Relaxed structures: R-3m Bi2Te3(0001) on R-3m KPrO2(10-14)

7 cells of Bi2Te3(0001) on 4 of KPrO2(10-14), with [10-10] along [1-210]; the film is strained by −2.5% and −4.1% in the plane and +3.9% along its normal. The learned potential PET-MAD placed the film on the substrate, for up to three pairs of terminations. DFT then relaxed up to 6 Å on each side of the interface, with the rest of the substrate held and the rest of the film rigid, and the same atoms of each slab alone.

The interface (42 Bi, 28 K, 56 O, 28 Pr and 63 Te atoms), relaxed in r2SCAN+rVV10:
217
Lattice="-7.2941 0 0 -3.6471 -15 0 0 0 64" pbc="T T F"
K -7.289 -10.683 7.544
K -3.642 -10.683 7.544
K -7.289 -3.183 7.544
K -3.642 -3.183 7.544
Pr -7.297 -14.536 7.722
Pr -3.65 -14.536 7.722
O -9.12 -8.507 7.655
O -5.473 -8.507 7.655
Pr -7.297 -7.035 7.722
Pr -3.65 -7.035 7.722
O -5.473 -1.007 7.655
O -1.826 -1.007 7.655
O -9.119 -12.867 7.91
O -5.472 -12.867 7.91
O -5.472 -5.367 7.91
O -1.825 -5.367 7.91
O -7.293 -14.254 10.072
O -3.646 -14.254 10.072
O -7.293 -6.754 10.072
O -3.646 -6.754 10.072
Pr -9.121 -12.623 10.279
Pr -5.474 -12.623 10.279
K -9.115 -8.912 10.335
K -5.468 -8.912 10.335
Pr -5.474 -5.123 10.279
Pr -1.827 -5.123 10.279
K -5.468 -1.413 10.335
K -1.821 -1.413 10.335
O -7.295 -11.046 10.521
O -3.647 -11.046 10.521
O -7.295 -3.546 10.521
O -3.647 -3.546 10.521
O -9.118 -12.44 12.774
O -5.471 -12.44 12.774
O -5.471 -4.94 12.774
O -1.823 -4.94 12.774
K -7.294 -14.594 12.963
K -3.647 -14.594 12.963
Pr -7.294 -10.844 12.963
Pr -3.647 -10.844 12.963
K -7.294 -7.094 12.963
K -3.647 -7.094 12.963
Pr -7.294 -3.344 12.963
Pr -3.647 -3.344 12.963
O -9.118 -9.247 13.152
O -5.471 -9.247 13.152
O -5.471 -1.747 13.152
O -1.823 -1.747 13.152
O -7.294 -10.667 15.388
O -3.647 -10.667 15.388
O -7.294 -3.167 15.388
O -3.647 -3.167 15.388
K -9.118 -12.82 15.577
K -5.471 -12.82 15.577
Pr -9.118 -9.07 15.577
Pr -5.471 -9.07 15.577
K -5.471 -5.32 15.577
K -1.823 -5.32 15.577
Pr -5.471 -1.57 15.577
Pr -1.823 -1.57 15.577
O -7.294 -14.974 15.766
O -3.647 -14.974 15.766
O -7.294 -7.474 15.766
O -3.647 -7.474 15.766
O -9.118 -8.893 18.001
O -5.471 -8.893 18.001
O -5.471 -1.393 18.001
O -1.823 -1.393 18.001
Pr -7.294 -14.797 18.19
Pr -3.647 -14.797 18.19
K -7.294 -11.047 18.19
K -3.647 -11.047 18.19
Pr -7.294 -7.297 18.19
Pr -3.647 -7.297 18.19
K -7.294 -3.547 18.19
K -3.647 -3.547 18.19
O -9.118 -13.2 18.379
O -5.471 -13.2 18.379
O -5.471 -5.7 18.379
O -1.823 -5.7 18.379
O -7.294 -14.629 20.618
O -3.649 -14.629 20.618
O -7.296 -7.132 20.618
O -3.646 -7.131 20.618
Pr -9.119 -13.064 20.84
Pr -5.471 -13.066 20.84
K -9.119 -9.266 20.818
K -5.471 -9.275 20.791
Pr -5.471 -5.567 20.845
Pr -1.825 -5.563 20.834
K -5.471 -1.773 20.801
K -1.824 -1.77 20.804
O -7.297 -11.422 21.058
O -3.646 -11.423 21.06
O -7.293 -3.924 21.056
O -3.65 -3.925 21.055
O -9.119 -12.851 23.192
O -5.473 -12.856 23.203
O -1.825 -5.366 23.187
O -5.472 -5.346 23.205
Pr -7.282 -11.216 23.369
Pr -3.661 -11.215 23.371
O -5.472 -9.709 23.412
Pr -7.303 -3.715 23.367
Pr -3.639 -3.712 23.367
O -1.825 -2.22 23.446
O -9.12 -9.708 23.524
K -7.291 -7.524 23.546
K -3.66 -7.52 23.55
O -5.471 -2.195 23.458
K -3.657 -0.026 23.55
K -7.292 -0.028 23.555
Te -9.15 -9.049 26.483
Te -5.507 -2.578 26.514
Te -9.153 -13.297 26.574
Te -5.491 -11.164 26.622
Te -5.505 -6.854 26.65
Te -1.86 -4.738 26.597
Te -1.854 -0.472 26.65
Bi -4.321 -13.319 28.397
Bi -7.98 -11.147 28.395
Bi -4.274 -8.995 28.375
Bi -8.005 -6.943 28.378
Bi -4.341 -4.671 28.403
Bi -0.639 -2.63 28.397
Bi -4.336 -0.443 28.394
Te -6.769 -13.303 30.463
Te -3.107 -11.161 30.496
Te -6.752 -9.023 30.473
Te -3.118 -6.872 30.496
Te -6.76 -4.748 30.493
Te -3.103 -2.58 30.489
Te -6.761 -0.453 30.506
Bi -9.223 -13.304 32.595
Bi -5.576 -11.161 32.595
Bi -9.223 -9.018 32.595
Bi -5.576 -6.875 32.595
Bi -1.929 -4.732 32.595
Bi -5.576 -2.59 32.595
Bi -1.929 -0.447 32.595
Te -4.372 -13.306 34.388
Te -8.02 -11.164 34.388
Te -4.372 -9.021 34.388
Te -8.02 -6.878 34.388
Te -4.372 -4.735 34.388
Te -0.725 -2.592 34.388
Te -4.372 -0.449 34.388
Te -6.762 -13.301 37.519
Te -3.115 -11.159 37.519
Te -6.762 -9.016 37.519
Te -3.115 -6.873 37.519
Te -6.762 -4.73 37.519
Te -3.115 -2.587 37.519
Te -6.762 -0.444 37.519
Bi -9.204 -13.301 39.309
Bi -5.557 -11.158 39.309
Bi -9.204 -9.015 39.309
Bi -5.557 -6.872 39.309
Bi -1.91 -4.729 39.309
Bi -5.557 -2.587 39.309
Bi -1.91 -0.444 39.309
Te -4.351 -13.304 41.422
Te -7.997 -11.161 41.422
Te -4.351 -9.018 41.422
Te -7.997 -6.875 41.422
Te -4.351 -4.732 41.422
Te -0.703 -2.59 41.422
Te -4.351 -0.447 41.422
Bi -6.792 -13.304 43.533
Bi -3.145 -11.161 43.533
Bi -6.792 -9.018 43.533
Bi -3.145 -6.875 43.533
Bi -6.792 -4.732 43.533
Bi -3.145 -2.59 43.533
Bi -6.792 -0.447 43.533
Te -9.235 -13.306 45.326
Te -5.588 -11.164 45.326
Te -9.235 -9.021 45.326
Te -5.588 -6.878 45.326
Te -1.941 -4.735 45.326
Te -5.588 -2.592 45.326
Te -1.941 -0.449 45.326
Te -4.331 -13.301 48.458
Te -7.978 -11.159 48.458
Te -4.331 -9.016 48.458
Te -7.978 -6.873 48.458
Te -4.331 -4.73 48.458
Te -0.684 -2.587 48.458
Te -4.331 -0.444 48.458
Bi -6.772 -13.301 50.247
Bi -3.125 -11.158 50.247
Bi -6.772 -9.015 50.247
Bi -3.125 -6.872 50.247
Bi -6.772 -4.729 50.247
Bi -3.125 -2.587 50.247
Bi -6.772 -0.444 50.247
Te -9.22 -13.301 52.35
Te -5.573 -11.158 52.35
Te -9.22 -9.016 52.35
Te -5.573 -6.873 52.35
Te -1.926 -4.73 52.35
Te -5.573 -2.587 52.35
Te -1.926 -0.444 52.35
Bi -4.374 -13.3 54.476
Bi -8.021 -11.158 54.476
Bi -4.374 -9.015 54.476
Bi -8.021 -6.872 54.476
Bi -4.374 -4.729 54.476
Bi -0.727 -2.586 54.476
Bi -4.374 -0.443 54.476
Te -6.823 -13.303 56.257
Te -3.176 -11.16 56.257
Te -6.823 -9.017 56.257
Te -3.176 -6.874 56.257
Te -6.823 -4.731 56.257
Te -3.176 -2.589 56.257
Te -6.823 -0.446 56.257

The strained slab of R-3m Bi2Te3(0001) alone (42 Bi and 63 Te atoms), relaxed in r2SCAN+rVV10:
105
Lattice="-7.2941 0 0 -3.6471 -15 0 0 0 43.2" pbc="T T F"
Te -9.167 -13.305 6.765
Te -5.52 -11.162 6.765
Te -9.167 -9.019 6.765
Te -5.52 -6.877 6.765
Te -1.873 -4.734 6.765
Te -5.52 -2.591 6.765
Te -1.873 -0.448 6.765
Bi -4.32 -13.307 8.545
Bi -7.967 -11.164 8.545
Bi -4.32 -9.021 8.545
Bi -7.967 -6.878 8.545
Bi -4.32 -4.735 8.545
Bi -0.673 -2.592 8.545
Bi -4.32 -0.45 8.545
Te -6.772 -13.307 10.67
Te -3.125 -11.164 10.67
Te -6.772 -9.021 10.67
Te -3.125 -6.878 10.67
Te -6.772 -4.735 10.67
Te -3.125 -2.592 10.67
Te -6.772 -0.45 10.67
Bi -9.222 -13.307 12.772
Bi -5.574 -11.164 12.772
Bi -9.222 -9.021 12.772
Bi -5.574 -6.878 12.772
Bi -1.927 -4.736 12.772
Bi -5.574 -2.593 12.772
Bi -1.927 -0.45 12.772
Te -4.371 -13.31 14.565
Te -8.018 -11.167 14.565
Te -4.371 -9.024 14.565
Te -8.018 -6.881 14.565
Te -4.371 -4.738 14.565
Te -0.724 -2.595 14.565
Te -4.371 -0.453 14.565
Te -6.761 -13.305 17.697
Te -3.114 -11.162 17.697
Te -6.761 -9.019 17.697
Te -3.114 -6.876 17.697
Te -6.761 -4.733 17.697
Te -3.114 -2.59 17.697
Te -6.761 -0.448 17.697
Bi -9.202 -13.304 19.487
Bi -5.555 -11.161 19.487
Bi -9.202 -9.018 19.487
Bi -5.555 -6.876 19.487
Bi -1.908 -4.733 19.487
Bi -5.555 -2.59 19.487
Bi -1.908 -0.447 19.487
Te -4.349 -13.307 21.6
Te -7.996 -11.164 21.6
Te -4.349 -9.021 21.6
Te -7.996 -6.878 21.6
Te -4.349 -4.736 21.6
Te -0.702 -2.593 21.6
Te -4.349 -0.45 21.6
Bi -6.79 -13.307 23.711
Bi -3.143 -11.164 23.711
Bi -6.79 -9.021 23.711
Bi -3.143 -6.878 23.711
Bi -6.79 -4.736 23.711
Bi -3.143 -2.593 23.711
Bi -6.79 -0.45 23.711
Te -9.233 -13.31 25.504
Te -5.586 -11.167 25.504
Te -9.233 -9.024 25.504
Te -5.586 -6.881 25.504
Te -1.939 -4.738 25.504
Te -5.586 -2.595 25.504
Te -1.939 -0.453 25.504
Te -4.329 -13.305 28.636
Te -7.976 -11.162 28.636
Te -4.329 -9.019 28.636
Te -7.976 -6.876 28.636
Te -4.329 -4.733 28.636
Te -0.682 -2.59 28.636
Te -4.329 -0.448 28.636
Bi -6.771 -13.304 30.425
Bi -3.124 -11.161 30.425
Bi -6.771 -9.018 30.425
Bi -3.124 -6.876 30.425
Bi -6.771 -4.733 30.425
Bi -3.124 -2.59 30.425
Bi -6.771 -0.447 30.425
Te -9.218 -13.305 32.528
Te -5.571 -11.162 32.528
Te -9.218 -9.019 32.528
Te -5.571 -6.876 32.528
Te -1.924 -4.733 32.528
Te -5.571 -2.59 32.528
Te -1.924 -0.447 32.528
Bi -4.373 -13.304 34.654
Bi -8.02 -11.161 34.654
Bi -4.373 -9.018 34.654
Bi -8.02 -6.875 34.654
Bi -4.373 -4.732 34.654
Bi -0.726 -2.589 34.654
Bi -4.373 -0.447 34.654
Te -6.821 -13.306 36.435
Te -3.174 -11.163 36.435
Te -6.821 -9.02 36.435
Te -3.174 -6.878 36.435
Te -6.821 -4.735 36.435
Te -3.174 -2.592 36.435
Te -6.821 -0.449 36.435
